Relaxed surfaces of Ba4Tc3O12 (R-3m)

Miller indices refer to the conventional cell with roughly a = 5.6 Å, c = 27.6 Å. A slab's termination, or an adsorbate's site, needn't be the most stable one. Unless it was free, the lattice is the bulk crystal's, which may come from another functional.

A (0001) slab (8 Ba, 24 O and 6 Tc atoms, net moment 0.4 μB), relaxed in PBEsol:
38
Lattice="5.6277 0 0 -2.8139 4.8738 0 0 0 32.3212" pbc="T T F"
Ba 0 0 8.098
O -1.332 2.48 8.254
O 1.332 2.48 8.254
O 0 4.787 8.254
Tc 0 3.249 9.216
Ba 2.814 1.625 10.337
O 0 1.606 10.436
O -1.423 4.071 10.436
O 1.423 4.071 10.436
Tc 0 0 11.591
O 1.402 0.809 12.692
O 4.226 0.809 12.692
O 2.814 3.255 12.692
Ba 0 3.249 12.791
Tc 2.814 1.625 13.897
O 2.814 0.077 14.879
O 1.474 2.398 14.879
O 4.154 2.398 14.879
Ba 0 0 15.261
Ba 0 3.249 17.06
O 1.474 0.851 17.442
O 4.154 0.851 17.442
O 2.814 3.172 17.442
Tc 2.814 1.625 18.424
Ba 0 0 19.53
O -1.402 2.44 19.629
O 1.402 2.44 19.629
O 0 4.868 19.629
Tc 0 3.249 20.731
O 0 1.643 21.886
O -1.391 4.052 21.886
O 1.391 4.052 21.886
Ba 2.814 1.625 21.984
Tc 0 0 23.105
O 1.332 0.769 24.067
O 4.296 0.769 24.067
O 2.814 3.336 24.067
Ba 0 3.249 24.223
